Relaxed point defects in AgAlP2S6 (Fdd2)

Each is one defect in a periodic cell, named by the atoms that it adds and removes. Nearby atoms may have rearranged, and its site needn't be the most stable one. Unless it was free, the lattice is the bulk crystal's, which may come from another functional.

One interstitial Ag atom (Ag7Al6P12S36, charge +3), loosely relaxed in r2SCAN+rVV10:
61
Lattice="0 -10.7668 0 0 -5.3834 10.3682 -11.5963 -5.3834 0" pbc="T T T"
S -0.066 -7.896 0.029
S -7.876 -8.135 0.075
S -3.723 -7.973 0.152
S -7.636 -13.473 0.265
S -3.957 -2.69 0.269
Al -9.758 -8.142 1.567
Al -1.827 -8.01 1.641
Al -5.793 -13.478 1.808
S -1.977 -10.448 1.809
S -9.659 -5.705 1.764
S -9.673 -10.586 1.906
S -1.867 -5.575 1.986
S -5.625 -10.996 2.078
S -5.938 -5.158 2.082
Ag -5.737 -8.183 2.689
S -11.429 -7.963 3.32
S -0.138 -8.253 3.372
S -8.073 -8.168 3.437
P -10.72 -16.837 3.454
P -0.878 -10.14 3.473
S -3.455 -7.976 3.548
S -4.126 -13.673 3.609
S -7.465 -13.237 3.581
P -8.634 -10.136 3.591
P -6.785 -11.333 3.686
P -2.935 -5.994 3.651
P -4.801 -4.814 3.705
S -9.754 -16.271 5.161
Ag -9.627 -13.48 5.183
Ag -1.956 -13.475 5.19
S -1.833 -10.737 5.182
S -9.584 -10.651 5.309
S -5.707 -16.189 5.437
S -5.898 -10.709 5.425
S -2.01 -5.445 5.38
Ag -5.813 -8.062 5.557
Al -11.587 -16.18 6.725
Al -7.765 -10.741 6.933
Al -3.856 -16.155 6.97
S -0.011 -13.223 7.014
S -0.007 -8.369 6.968
S -7.63 -13.153 7.089
S -4.005 -13.754 7.166
S -7.845 -8.32 7.274
S -3.757 -7.809 7.28
S -9.841 -16.058 8.459
S -1.739 -10.876 8.487
P -10.551 -14.18 8.649
S -9.492 -10.98 8.642
S -2.169 -15.944 8.739
P -8.782 -12.875 8.712
P -1.059 -12.759 8.693
P -2.849 -14.035 8.784
S -6.08 -10.621 8.821
S -5.541 -16.31 8.857
P -6.71 -8.709 8.909
P -4.892 -7.458 8.92
Ag -7.793 -16.224 10.321
Ag -0.006 -16.127 10.341
Ag -3.78 -10.689 10.327
S -11.535 -13.654 10.354

One interstitial Ag atom (Ag7Al6P12S36, charge -1), loosely relaxed in r2SCAN+rVV10:
61
Lattice="0 -10.7668 0 0 -5.3834 10.3682 -11.5963 -5.3834 0" pbc="T T T"
S -11.519 -8.341 0.039
S -7.909 -8.006 0.024
Ag -0.319 -10.95 0.146
S -7.619 -13.555 0.243
S -0.156 -7.893 0.259
S -3.962 -2.774 0.318
S -4.001 -7.569 0.453
Al -9.746 -8.082 1.583
Al -2.099 -7.92 1.674
S -9.75 -5.66 1.802
Al -5.819 -13.512 1.858
S -9.656 -10.498 1.918
S -2.152 -10.377 1.937
S -5.682 -11.044 2.013
S -1.802 -5.551 2.142
Ag -5.714 -7.995 2.231
S -6.067 -5.097 2.267
S -11.448 -7.983 3.315
S -7.958 -8.114 3.377
P -10.802 -16.848 3.487
S -7.572 -13.194 3.536
S -0.203 -8.273 3.494
S -4.154 -13.63 3.632
P -8.601 -10.051 3.574
P -0.96 -10.137 3.558
P -6.819 -11.325 3.65
P -2.942 -5.967 3.727
S -3.521 -7.916 3.8
P -4.809 -4.771 3.808
S -9.823 -16.37 5.21
Ag -9.749 -13.553 5.226
S -1.866 -10.818 5.263
S -9.559 -10.509 5.293
S -5.91 -10.742 5.374
Ag -5.827 -8.028 5.366
S -1.964 -5.443 5.414
S -5.632 -16.144 5.57
Ag -2.049 -13.504 5.569
Al -0.042 -10.945 6.847
Al -7.785 -10.702 6.918
S -7.731 -13.151 7.02
S -0.115 -8.502 7.045
Al -3.665 -5.505 7.038
S -11.515 -18.679 7.205
S -7.81 -8.273 7.262
S -3.755 -7.937 7.288
S -3.859 -13.969 7.412
S -1.588 -5.427 8.304
S -9.795 -16.06 8.52
S -1.753 -11.057 8.539
S -9.557 -10.94 8.566
P -10.572 -14.205 8.674
P -8.856 -12.825 8.665
S -6.104 -10.651 8.686
S -5.343 -16.365 8.916
P -1.121 -12.986 8.851
P -6.692 -8.737 8.883
P -4.837 -7.535 8.938
P -2.703 -14.536 9.081
Ag -3.678 -10.587 10.241
Ag -7.729 -16.199 10.348

One interstitial Ag atom (Ag7Al6P12S36, charge -3), relaxed in r2SCAN+rVV10:
61
Lattice="0 -10.7668 0 0 -5.3834 10.3682 -11.5963 -5.3834 0" pbc="T T T"
S -11.496 -12.737 0.125
Ag -7.972 -11.087 0.101
S -3.768 -7.934 0.074
S -3.978 -2.748 0.141
Ag -10.645 -15.228 0.22
S -7.896 -7.903 0.234
Ag -4.034 -5.378 0.205
S -7.604 -13.678 0.296
S -11.525 -8.174 0.261
S -1.554 -9.881 0.638
Al -1.837 -7.835 1.608
Al -9.736 -8.023 1.84
Al -5.584 -13.511 1.908
Ag -2.647 -11.548 1.899
S -5.87 -10.989 1.919
S -9.806 -10.494 2.036
S -2.01 -5.526 2.026
S -5.89 -5.092 2.143
S -9.505 -5.641 2.161
S -3.644 -13.274 3.14
S -3.604 -8.051 3.304
S -0.19 -8.221 3.424
S -7.98 -8.265 3.537
S -7.409 -13.345 3.597
P -6.864 -11.42 3.613
P -1.021 -10.114 3.585
S -11.407 -7.853 3.569
P -3.136 -6.078 3.645
P -10.787 -16.696 3.723
P -8.662 -10.149 3.653
P -4.929 -4.819 3.977
Ag -5.374 -8.472 5.087
Ag -9.909 -13.423 5.278
S -2.127 -5.692 5.339
S -9.78 -16.173 5.431
S -5.952 -10.88 5.374
S -9.6 -10.718 5.367
Ag -3.073 -12.678 5.459
S -1.757 -10.53 5.481
S -5.819 -5.977 5.474
Al -3.92 -5.507 6.872
Al -7.801 -10.759 6.953
Al -0.005 -10.801 6.977
S -11.52 -18.588 7.129
S -7.773 -13.187 7.21
S -3.821 -8.06 7.246
S -3.954 -13.96 7.322
S -7.908 -8.389 7.268
S -0.138 -8.35 7.298
S -2.199 -5.525 8.413
S -1.828 -10.989 8.566
S -9.613 -10.944 8.599
S -9.806 -15.934 8.663
S -6.13 -10.705 8.686
S -5.616 -16.455 8.792
P -0.999 -12.826 8.783
P -4.955 -7.583 8.818
P -10.6 -14.089 8.914
P -8.845 -12.805 8.883
P -6.768 -8.795 8.878
P -2.623 -14.38 9.05

One interstitial Ag atom (Ag7Al6P12S36, charge +2, atomic moments summing to 0.8 μB), loosely relaxed in r2SCAN+rVV10:
61
Lattice="0 -10.7668 0 0 -5.3834 10.3682 -11.5963 -5.3834 0" pbc="T T T"
S -11.535 -8.258 0.013
S -0.061 -7.899 0.044
S -7.877 -8.11 0.085
S -3.718 -8.011 0.142
S -7.63 -13.509 0.249
S -3.966 -2.661 0.247
Al -9.756 -8.134 1.589
Al -1.828 -8.017 1.642
Al -5.794 -13.48 1.794
S -1.976 -10.449 1.829
S -9.634 -5.705 1.807
S -9.702 -10.569 1.927
S -1.853 -5.585 1.984
S -5.656 -10.995 2.053
S -5.915 -5.165 2.061
Ag -5.749 -8.183 2.695
S -11.437 -7.949 3.341
S -0.133 -8.248 3.375
P -10.715 -16.828 3.478
S -7.483 -13.25 3.543
P -0.874 -10.134 3.489
S -8.08 -8.175 3.454
S -3.462 -7.973 3.53
S -4.106 -13.667 3.562
P -8.647 -10.143 3.599
P -2.928 -5.993 3.642
P -6.803 -11.348 3.669
P -4.785 -4.803 3.686
S -9.759 -16.27 5.19
Ag -9.633 -13.473 5.208
Ag -1.951 -13.475 5.212
S -1.827 -10.715 5.199
S -9.589 -10.652 5.32
S -5.698 -16.161 5.416
S -5.904 -10.743 5.402
S -2.011 -5.459 5.375
Ag -5.815 -8.062 5.572
Al -11.589 -16.172 6.747
Al -7.762 -10.749 6.93
S -11.583 -18.593 7.037
Al -3.855 -16.156 6.962
S -0.029 -8.368 7.003
S -7.637 -13.165 7.1
S -3.987 -13.749 7.158
S -7.851 -8.329 7.261
S -3.761 -7.811 7.262
S -9.848 -16.045 8.489
S -1.742 -10.887 8.504
S -9.494 -10.974 8.634
S -2.148 -15.953 8.704
P -10.558 -14.166 8.673
P -8.787 -12.868 8.726
P -1.049 -12.768 8.705
S -5.562 -16.31 8.794
P -2.833 -14.051 8.777
S -6.06 -10.622 8.766
P -6.708 -8.718 8.889
P -4.902 -7.449 8.896
Ag -7.812 -16.231 10.317
Ag -3.771 -10.688 10.318
Ag -11.588 -21.506 10.359

One interstitial Ag atom (Ag7Al6P12S36, charge -2, atomic moments summing to 0.6 μB), relaxed in r2SCAN+rVV10:
61
Lattice="0 -10.7668 0 0 -5.3834 10.3682 -11.5963 -5.3834 0" pbc="T T T"
Ag -7.891 -10.974 0.08
S -3.778 -7.982 0.118
Ag -3.95 -5.381 0.131
S -4.004 -2.697 0.13
Ag -10.693 -15.308 0.216
S -11.488 -12.812 0.166
S -7.88 -7.911 0.233
S -7.637 -13.619 0.254
S -11.511 -8.181 0.263
S -1.595 -9.978 0.681
Al -1.841 -7.92 1.624
Al -5.721 -13.507 1.816
Al -9.721 -8.035 1.831
Ag -2.702 -11.692 1.981
S -5.764 -11.012 1.964
S -9.729 -10.497 2.025
S -1.964 -5.587 2
S -5.911 -5.127 2.047
S -9.52 -5.66 2.171
S -3.809 -13.484 3.222
S -0.252 -8.292 3.449
S -3.65 -8.041 3.381
S -7.419 -13.336 3.579
P -6.809 -11.422 3.643
P -1.057 -10.195 3.613
S -7.94 -8.257 3.556
S -11.388 -7.905 3.578
P -3.07 -6.107 3.624
P -10.793 -16.74 3.737
P -8.606 -10.15 3.657
P -4.853 -4.835 3.767
Ag -5.614 -8.273 5.154
Ag -9.944 -13.417 5.291
S -2.111 -5.597 5.309
S -9.794 -16.188 5.436
Ag -3.038 -12.693 5.443
S -5.903 -10.867 5.391
S -9.563 -10.737 5.356
S -5.797 -5.621 5.433
S -1.779 -10.563 5.521
Al -3.889 -5.408 6.858
Al -7.773 -10.78 6.955
Al -0.001 -10.821 7.002
S -11.524 -18.607 7.161
S -7.744 -13.195 7.215
S -7.89 -8.386 7.229
S -3.886 -7.954 7.174
S -0.143 -8.359 7.299
S -3.937 -13.892 7.362
S -2.197 -5.506 8.404
S -1.811 -11.004 8.615
S -9.585 -10.948 8.599
S -9.818 -15.95 8.677
S -6.099 -10.666 8.706
S -5.649 -16.385 8.754
P -0.988 -12.847 8.825
P -4.974 -7.502 8.791
P -10.595 -14.097 8.911
P -8.831 -12.816 8.877
P -6.76 -8.763 8.852
P -2.624 -14.379 9.077

One interstitial Al atom (Ag6Al7P12S36, charge +1), relaxed in r2SCAN+rVV10:
61
Lattice="0 -10.7668 0 0 -5.3834 10.3682 -11.5963 -5.3834 0" pbc="T T T"
S -3.797 -8.239 0.028
Ag -3.86 -5.378 0.004
S -3.928 -2.527 0.025
S -7.592 -13.438 0.118
Al -3.87 -10.767 0.133
S -0.133 -8.09 0.118
S -11.497 -8.141 0.24
S -7.827 -8.01 0.239
Ag -11.526 -16.189 0.313
Ag -7.785 -10.725 0.319
Al -5.794 -13.385 1.712
Al -1.929 -8.142 1.711
Al -9.661 -8.077 1.805
S -1.903 -5.719 1.848
S -5.821 -5.044 1.845
S -5.626 -10.972 1.922
S -2.084 -10.557 1.93
S -9.796 -10.501 2.066
S -9.525 -5.652 2.067
S -4 -13.6 3.377
S -7.498 -13.32 3.435
S -0.225 -8.211 3.434
S -3.723 -7.931 3.376
P -2.992 -6.05 3.517
P -4.733 -4.714 3.515
S -7.97 -8.271 3.577
S -11.356 -7.879 3.575
P -10.656 -16.748 3.709
P -6.874 -11.419 3.679
P -8.669 -10.17 3.712
P -0.853 -10.111 3.677
Ag -1.913 -13.36 5.132
Ag -5.815 -8.176 5.132
S -5.701 -16.042 5.221
S -2.024 -5.491 5.224
S -9.698 -16.173 5.417
Ag -9.664 -13.454 5.374
S -5.945 -10.902 5.409
S -9.631 -10.738 5.42
S -1.788 -10.629 5.402
Al -3.864 -5.383 6.72
Al -11.541 -16.115 6.947
Al -7.787 -10.799 6.949
S -3.89 -13.711 6.988
S -3.836 -7.824 6.985
S -11.486 -18.553 7.145
S -7.84 -8.362 7.148
S -7.651 -13.204 7.243
S -0.08 -8.328 7.245
S -5.517 -16.26 8.62
S -2.211 -16.042 8.628
P -2.816 -14.057 8.638
P -4.909 -7.479 8.634
S -9.882 -15.989 8.746
S -1.75 -10.953 8.676
S -9.444 -10.929 8.747
S -5.98 -10.58 8.682
P -1.008 -12.826 8.773
P -6.72 -8.707 8.775
P -10.56 -14.092 8.887
P -8.764 -12.827 8.885

One interstitial Al atom (Ag6Al7P12S36, charge +3), loosely relaxed in r2SCAN+rVV10:
61
Lattice="0 -10.7668 0 0 -5.3834 10.3682 -11.5963 -5.3834 0" pbc="T T T"
Ag -11.588 -16.205 0.191
S -11.381 -8.294 0.234
S -3.78 -8.082 0.153
S -0.082 -8.063 0.158
Ag -3.889 -5.336 0.204
S -7.745 -13.327 0.334
S -7.712 -8.208 0.324
S -4.072 -2.511 0.267
Al -7.719 -10.772 0.354
Al -1.933 -8.078 1.69
Al -9.63 -8.112 1.837
Al -5.839 -13.438 1.857
S -2.042 -10.513 1.924
S -1.837 -5.644 1.936
S -5.9 -10.93 2.045
S -9.561 -10.61 2.035
S -9.581 -5.722 2.013
S -5.908 -5.063 2.041
S -0.205 -8.285 3.438
S -3.669 -7.885 3.445
S -4.064 -13.561 3.531
S -11.42 -7.996 3.495
P -10.747 -16.863 3.62
P -0.931 -10.163 3.569
P -2.948 -6.008 3.58
P -4.734 -4.695 3.64
S -7.489 -13.302 3.671
S -7.982 -8.228 3.659
P -6.855 -11.402 3.816
P -8.612 -10.128 3.805
Ag -9.857 -13.34 5.189
Ag -5.624 -8.186 5.186
Ag -1.929 -13.471 5.287
S -1.961 -10.671 5.266
S -1.908 -5.504 5.273
S -9.878 -16.232 5.369
S -5.59 -16.122 5.395
S -5.866 -10.803 5.486
S -9.597 -10.723 5.48
Al -0.245 -10.871 6.788
Al -3.613 -5.308 6.807
Ag -7.696 -15.982 7.104
Al -7.733 -10.741 7.066
S -11.528 -18.581 7.157
S -3.929 -13.746 7.155
S -11.438 -13.952 7.28
S -7.48 -13.21 7.293
S -7.961 -8.294 7.297
S -3.998 -7.606 7.307
S -2.224 -16.003 8.732
S -1.628 -10.92 8.719
P -2.842 -14.074 8.83
P -1.016 -12.848 8.829
S -9.386 -11.085 8.826
S -6.077 -10.447 8.835
P -8.632 -12.951 8.916
P -6.824 -8.577 8.923
S -9.516 -16.172 9.041
P -10.372 -14.287 8.966
P -5.063 -7.273 8.991
S -5.902 -16.147 9.094

One interstitial Al atom (Ag6Al7P12S36, charge -1), loosely relaxed in r2SCAN+rVV10:
61
Lattice="0 -10.7668 0 0 -5.3834 10.3682 -11.5963 -5.3834 0" pbc="T T T"
S -3.765 -8.244 0.016
S -3.75 -3.328 0.036
S -7.55 -13.351 0.211
S -0.108 -8.129 0.172
S -7.893 -7.91 0.164
Ag -11.516 -5.524 0.326
Ag -7.459 -10.596 0.398
S -11.514 -8.237 0.356
S -5.106 -11.102 1.396
Al -5.617 -13.4 1.626
Al -1.925 -8.132 1.747
Al -9.585 -8.111 1.827
S -1.863 -5.76 1.947
S -5.969 -5.091 1.868
S -9.557 -10.507 2.036
S -1.916 -10.548 2.041
S -9.504 -5.667 2.109
S -3.73 -8.003 3.348
S -3.988 -13.694 3.375
S -7.341 -13.174 3.459
S -0.203 -8.219 3.532
P -3.055 -6.099 3.537
P -4.811 -4.782 3.464
S -7.898 -8.202 3.579
S -11.309 -7.907 3.611
P -10.63 -16.772 3.739
P -8.495 -10.151 3.75
P -0.829 -10.127 3.7
P -6.633 -11.265 3.805
Ag -9.488 -13.396 4.958
S -5.848 -16.06 5.113
Ag -1.767 -13.486 5.197
Ag -5.89 -8.227 5.345
S -2.218 -5.53 5.303
S -1.786 -10.689 5.398
S -9.674 -10.625 5.363
S -9.731 -16.141 5.452
S -6.049 -10.838 5.735
Al -4.21 -16.131 6.735
S -3.751 -13.607 6.918
Al -11.56 -16.127 7.009
Al -7.976 -10.663 7.029
S -3.913 -7.781 7.014
S -11.397 -18.607 7.193
S -7.913 -13.095 7.178
S -0.212 -8.375 7.335
S -7.892 -8.234 7.276
S -5.986 -15.647 8.156
P -2.8 -14.063 8.614
S -2.431 -16.086 8.698
S -1.686 -11.032 8.703
S -9.74 -10.906 8.735
S -9.883 -15.98 8.763
P -0.947 -12.894 8.8
S -6.353 -10.625 8.828
P -10.658 -14.129 8.94
P -8.95 -12.777 8.854
P -6.706 -8.631 8.862
P -4.681 -7.698 8.902
Al -4.615 -16.257 9.692
Ag -4.285 -11.204 10.267

One interstitial Al atom (Ag6Al7P12S36, charge -3), loosely relaxed in r2SCAN+rVV10:
61
Lattice="0 -10.7668 0 0 -5.3834 10.3682 -11.5963 -5.3834 0" pbc="T T T"
Ag -8.029 -10.798 0.047
S -3.775 -8.064 0.063
S -7.892 -7.948 0.205
Ag -4.083 -5.417 0.235
S -3.882 -2.664 0.188
Ag -11.424 -16.074 0.254
S -7.523 -13.538 0.264
S -11.464 -8.052 0.274
S -2.04 -10.398 1.501
Al -1.802 -8.05 1.639
Al -5.569 -13.402 1.825
Al -9.687 -7.897 1.783
S -5.878 -10.924 1.938
S -2.038 -5.543 1.928
S -9.869 -10.364 2.043
S -9.47 -5.472 2.072
S -5.887 -4.991 2.156
S -11.407 -13.216 2.954
S -3.694 -13.216 3.208
Al -2.1 -11.712 3.26
S -3.47 -8.009 3.372
S -11.558 -7.514 3.41
S -7.461 -13.272 3.549
S -8.033 -8.176 3.534
P -6.911 -11.345 3.613
P -3.108 -6.007 3.59
P -8.712 -10.06 3.654
P -10.62 -16.423 3.754
P -4.949 -4.812 4.008
P -0.63 -9.345 4.059
Ag -5.212 -8.567 5.142
Ag -9.437 -13.359 5.332
S -2.095 -5.615 5.339
S -9.561 -16.534 5.444
Ag -2.116 -13.885 5.427
S -2.065 -11.34 5.447
S -5.974 -10.882 5.383
S -9.61 -10.614 5.397
S -5.759 -6.094 5.437
S -0.148 -8.737 6.01
Al -0.027 -10.953 6.74
Al -3.939 -5.567 6.934
Al -7.8 -10.746 7
S -11.496 -18.709 7.127
S -4.204 -13.9 7.139
S -7.715 -13.158 7.264
S -7.81 -8.377 7.282
S -3.638 -7.975 7.302
S -2.187 -15.983 8.55
S -9.982 -15.891 8.633
S -1.732 -10.914 8.559
P -2.931 -14.104 8.706
P -1.113 -12.824 8.653
S -9.526 -10.908 8.696
S -6.045 -10.678 8.728
S -5.564 -16.448 8.757
P -10.789 -13.988 8.756
P -8.928 -12.85 8.874
P -6.672 -8.763 8.89
P -4.848 -7.558 8.856
S -0.137 -13.303 10.35

One interstitial Al atom (Ag6Al7P12S36, charge +2, atomic moments summing to 0.6 μB), loosely relaxed in r2SCAN+rVV10:
61
Lattice="0 -10.7668 0 0 -5.3834 10.3682 -11.5963 -5.3834 0" pbc="T T T"
Ag -3.8 -5.273 0.103
Ag -0.045 -0.115 0.089
S -11.372 -8.292 0.193
S -3.773 -8.102 0.164
S -0.079 -8.057 0.161
S -7.746 -13.367 0.318
Al -7.75 -10.807 0.324
S -7.661 -8.222 0.308
S -4.067 -2.463 0.329
Al -1.92 -8.086 1.715
S -9.552 -10.651 1.765
Al -9.586 -8.2 1.809
Al -5.879 -13.395 1.914
S -2.072 -10.511 1.945
S -1.807 -5.644 1.939
S -9.618 -5.768 1.985
S -5.984 -10.928 2.084
S -5.883 -5.032 2.055
S -0.188 -8.318 3.438
S -11.431 -8.051 3.483
S -3.659 -7.867 3.45
P -10.761 -16.914 3.6
S -4.095 -13.531 3.6
P -0.93 -10.189 3.572
P -2.928 -5.996 3.571
S -7.573 -13.3 3.678
S -8.042 -8.262 3.688
P -4.714 -4.678 3.654
P -7.065 -11.342 3.807
P -8.901 -10.117 3.875
Ag -5.745 -8.206 5.215
S -9.893 -16.247 5.342
Ag -1.88 -13.473 5.259
Ag -9.802 -13.259 5.26
S -1.956 -10.675 5.282
S -1.861 -5.51 5.259
S -5.925 -10.818 5.426
S -5.538 -5.409 5.395
S -9.584 -10.727 5.781
Al -0.209 -10.834 6.799
Al -3.551 -5.346 6.806
Ag -7.695 -15.928 6.902
Al -7.677 -10.751 7.1
S -11.518 -18.551 7.17
S -3.921 -13.808 7.169
S -11.471 -13.899 7.256
S -7.433 -13.192 7.321
S -7.891 -8.28 7.298
S -3.98 -7.607 7.349
S -2.171 -16.007 8.75
S -1.652 -10.918 8.725
S -9.524 -16.135 8.838
P -2.826 -14.086 8.847
P -1.016 -12.841 8.837
S -6.006 -10.434 8.844
P -10.36 -14.253 8.916
P -8.591 -12.944 8.945
P -6.777 -8.57 8.934
S -9.279 -11.063 8.99
P -5.047 -7.241 9.035
S -5.912 -16.142 9.089

One interstitial Al atom (Ag6Al7P12S36, charge -2, atomic moments summing to 0.7 μB), loosely relaxed in r2SCAN+rVV10:
61
Lattice="0 -10.7668 0 0 -5.3834 10.3682 -11.5963 -5.3834 0" pbc="T T T"
Ag -8 -10.845 0.016
S -3.812 -8.079 0.108
Ag -11.303 -16.044 0.21
S -7.884 -8.005 0.195
Ag -4.077 -5.42 0.243
S -3.91 -2.658 0.209
S -7.555 -13.523 0.297
S -11.456 -8.092 0.299
S -1.864 -10.368 1.486
Al -1.817 -8.004 1.622
Al -5.602 -13.434 1.848
Al -9.652 -7.972 1.777
S -2.037 -5.561 1.945
S -5.797 -10.961 1.999
S -9.822 -10.432 2.047
S -9.426 -5.522 2.088
S -5.894 -5.026 2.147
S -11.427 -13.239 2.949
Al -2.043 -11.839 3.08
S -3.611 -13.317 3.203
S -3.41 -8.043 3.432
S -11.544 -7.565 3.426
S -8.028 -8.209 3.54
S -7.386 -13.298 3.598
P -3.104 -6.026 3.618
P -10.584 -16.481 3.741
P -6.856 -11.358 3.658
P -8.681 -10.104 3.669
P -4.963 -4.848 3.997
P -0.54 -9.392 4.093
Ag -5.238 -8.545 5.145
S -2.002 -11.026 5.167
Ag -9.374 -13.411 5.337
S -9.559 -16.546 5.449
S -5.948 -10.872 5.436
S -9.593 -10.65 5.404
S -5.788 -6.082 5.45
S -2.123 -5.551 5.36
Ag -2.283 -13.683 5.46
S -0.106 -8.695 6.006
Al -11.583 -16.288 6.777
Al -3.964 -5.55 6.941
S -0.105 -13.288 7.008
Al -7.793 -10.747 7.021
S -4.245 -13.858 7.155
S -7.703 -13.17 7.28
S -7.857 -8.379 7.312
S -3.669 -7.943 7.329
S -1.846 -10.867 8.421
S -10.032 -15.92 8.631
S -2.218 -15.95 8.566
P -1.215 -12.766 8.62
P -2.985 -14.09 8.733
S -9.538 -10.941 8.701
S -5.596 -16.42 8.774
P -10.809 -14 8.77
S -6.072 -10.661 8.771
P -8.931 -12.882 8.878
P -6.707 -8.748 8.917
P -4.884 -7.532 8.882
S -0.175 -13.206 10.29

One interstitial P atom (Ag6Al6P13S36, charge +1), loosely relaxed in r2SCAN+rVV10:
61
Lattice="0 -10.7668 0 0 -5.3834 10.3682 -11.5963 -5.3834 0" pbc="T T T"
Ag -3.891 -5.576 0.01
S -3.835 -8.12 0.116
S -7.85 -7.94 0.126
S -7.533 -13.403 0.184
Ag -7.642 -10.684 0.213
S -11.501 -8.148 0.198
S -0.13 -8.147 0.162
Ag -11.447 -16.203 0.261
S -3.74 -3.04 0.27
Al -9.631 -8.082 1.723
Al -5.768 -13.51 1.793
Al -1.93 -8.15 1.757
S -5.929 -5.17 1.894
S -1.973 -10.557 1.992
S -9.697 -10.506 1.976
S -1.846 -5.759 1.991
S -5.66 -11.085 2.075
S -9.518 -5.669 2.058
S -7.868 -8.247 3.437
S -3.688 -8.014 3.45
S -4.071 -13.721 3.481
S -7.534 -13.334 3.518
S -0.198 -8.278 3.49
S -11.343 -7.946 3.493
P -4.807 -4.836 3.518
P -8.59 -10.12 3.624
P -3.019 -6.112 3.588
P -10.662 -16.817 3.677
P -6.841 -11.454 3.702
P -0.866 -10.176 3.656
S -5.835 -16.129 5.189
Ag -1.75 -13.513 5.221
Ag -5.823 -8.132 5.224
Ag -9.846 -13.27 5.349
S -2.157 -5.496 5.336
S -9.75 -16.24 5.396
S -5.919 -10.855 5.412
S -1.808 -10.741 5.366
S -9.569 -10.572 5.354
Al -4.104 -16.086 6.729
Al -11.558 -16.177 6.941
Al -7.767 -10.671 6.947
S -3.84 -13.606 6.971
S -7.755 -13.091 7.117
S -3.815 -7.767 7.111
S -11.452 -18.65 7.199
S -0.145 -8.379 7.21
S -7.719 -8.224 7.213
S -5.936 -15.661 8.293
S -9.862 -15.973 8.701
P -2.929 -13.975 8.722
S -1.68 -11.011 8.686
S -9.533 -10.869 8.671
S -6.065 -10.572 8.698
S -2.608 -16.064 8.752
P -10.583 -14.092 8.832
P -0.992 -12.901 8.808
P -8.829 -12.764 8.79
P -6.609 -8.63 8.847
P -4.595 -7.67 8.961
P -4.666 -16.375 9.695

One interstitial P atom (Ag6Al6P13S36, charge +3), loosely relaxed in r2SCAN+rVV10:
61
Lattice="0 -10.7668 0 0 -5.3834 10.3682 -11.5963 -5.3834 0" pbc="T T T"
S -0.043 -2.871 0.013
S -3.628 -8.136 0.075
S -7.955 -8.046 0.059
S -7.666 -13.539 0.295
S -4.061 -2.61 0.429
Al -1.697 -8.136 1.484
Al -9.868 -8.028 1.482
Al -5.878 -13.836 1.795
S -1.961 -10.502 1.81
S -9.583 -5.656 1.806
S -9.513 -10.398 1.962
S -2.149 -5.819 1.981
S -5.557 -10.544 2.15
S -6.13 -5.305 2.239
P -5.731 -8.389 2.323
S -7.405 -13.08 3.439
S -0.321 -8.227 3.418
P -10.632 -16.747 3.498
P -0.894 -10.175 3.49
S -11.17 -7.94 3.458
S -4.139 -13.801 3.56
P -8.471 -10.038 3.638
S -7.545 -8.104 3.564
S -4.01 -8.174 3.732
P -3.192 -6.181 3.665
P -6.655 -11.244 3.778
P -4.938 -4.87 3.82
S -9.71 -16.101 5.189
S -1.836 -10.798 5.175
Ag -1.961 -13.555 5.325
Ag -9.702 -13.358 5.299
S -9.461 -10.525 5.316
S -2.151 -5.774 5.333
S -5.768 -10.843 5.53
S -5.791 -16.122 5.584
Ag -5.735 -8.067 5.846
Al -11.587 -16.152 6.714
S -11.486 -18.572 6.991
Al -7.707 -10.745 6.994
S -0.136 -8.359 7.01
Al -3.863 -5.467 7.02
S -3.892 -13.824 7.13
S -7.701 -13.154 7.099
S -7.837 -8.338 7.322
S -3.717 -7.862 7.455
S -9.897 -15.993 8.489
S -1.758 -10.952 8.462
S -2.019 -16.037 8.613
S -9.545 -10.927 8.58
P -2.712 -14.153 8.729
P -10.643 -14.125 8.669
P -8.874 -12.823 8.707
P -0.98 -12.802 8.651
S -6.054 -10.64 8.846
S -5.529 -16.294 8.873
P -6.713 -8.74 8.956
P -4.924 -7.439 9.016
Ag -7.9 -16.303 10.122
Ag -3.655 -10.554 10.181
Ag -11.522 -21.403 10.363
S -11.545 -18.622 10.367

One interstitial P atom (Ag6Al6P13S36, charge -1), loosely relaxed in r2SCAN+rVV10:
61
Lattice="0 -10.7668 0 0 -5.3834 10.3682 -11.5963 -5.3834 0" pbc="T T T"
Ag -4.374 -5.883 0.099
Ag -0.36 -0.321 0.066
S -7.668 -13.642 0.205
S -11.493 -8.281 0.17
S -7.846 -7.97 0.2
S -0.031 -7.958 0.171
Ag -8.024 -10.944 0.273
S -3.87 -3.357 0.321
S -5.621 -11.172 1.336
Al -1.911 -8.068 1.658
Al -5.858 -13.526 1.785
Al -9.66 -8.089 1.764
S -9.716 -5.654 1.902
S -1.957 -5.682 1.948
S -2.055 -10.467 1.982
S -9.825 -10.475 2.114
S -6.121 -5.191 2.11
S -3.797 -7.976 3.305
S -0.252 -8.182 3.45
S -11.527 -7.851 3.41
S -7.576 -13.186 3.525
P -3.107 -6.095 3.546
P -10.77 -16.742 3.584
S -4.199 -13.677 3.553
P -0.934 -10.072 3.632
S -8.049 -8.175 3.555
P -4.889 -4.803 3.646
P -6.854 -11.258 3.683
P -8.68 -10.095 3.76
Ag -9.674 -13.268 5.221
S -9.769 -16.177 5.26
S -2.141 -5.673 5.296
S -5.756 -16.168 5.381
Ag -1.413 -13.897 5.354
S -1.827 -10.626 5.356
Ag -5.57 -8.197 5.399
S -6.06 -10.766 5.517
S -9.717 -10.536 5.475
Al -11.553 -16.084 6.863
Al -3.933 -16.092 6.888
S -3.592 -13.556 6.873
Al -7.872 -10.648 6.993
S -11.283 -18.462 7.198
S -7.713 -13.077 7.193
S -0.003 -8.301 7.154
S -7.722 -8.197 7.25
S -3.72 -7.758 7.32
S -1.843 -15.855 8.353
S -5.638 -15.687 8.439
S -9.71 -15.916 8.588
P -2.604 -14.001 8.572
S -1.59 -10.85 8.656
S -6.102 -10.628 8.661
P -10.498 -14.078 8.806
P -0.863 -12.715 8.801
S -9.528 -10.862 8.78
P -8.777 -12.741 8.864
P -6.647 -8.69 8.883
P -4.649 -7.734 9.124
P -4.485 -16.536 9.935
S -3.634 -13.626 10.332
